Relaxed crystal structures

Ag2AsSe3 (Imm2), relaxed in r2SCAN+rVV10:
{"group": "Imm2", "cell": {"a": 4.642, "b": 12.039, "c": 5.404}, "sites": [["Ag", "4d", 0, 0.3393, 0], ["As", "2a", 0, 0, 0.0179], ["Se", "2b", 0, 0.5, 0.3357], ["Se", "4d", 0, 0.1577, 0.2791]]}

HoAgSe2 (P212121), relaxed in r2SCAN+rVV10:
{"group": "P2_12_12_1", "cell": {"a": 4.175, "b": 6.75, "c": 13.662}, "sites": [["Ag", "4a", 0.0075, 0.2081, 0.1271], ["Ho", "4a", 0.2201, 0.707, 0.1274], ["Se", "4a", 0.22, 0.5867, 0.7741], ["Se", "4a", 0.227, 0.9916, 0.9739]]}

Ag6HgSiSe6 (Pmn21), relaxed in r2SCAN+rVV10:
{"group": "Pmn2_1", "cell": {"a": 7.855, "b": 7.708, "c": 10.547}, "sites": [["Ag", "2a", 0, 0.1084, -0.011], ["Ag", "2a", 0, 0.2452, 0.5], ["Ag", "4b", 0.2436, 0.593, 0.8202], ["Ag", "4b", 0.1914, -0.1156, 0.1549], ["Hg", "2a", 0, 0.4737, 0.1199], ["Si", "2a", 0, 0.7497, 0.5127], ["Se", "2a", 0, -0.0257, 0.6527], ["Se", "2a", 0, 0.197, 0.2551], ["Se", "2a", 0, 0.5161, 0.6434], ["Se", "2a", 0, 0.7355, 0.9777], ["Se", "4b", 0.2337, 0.7428, 0.3846]]}
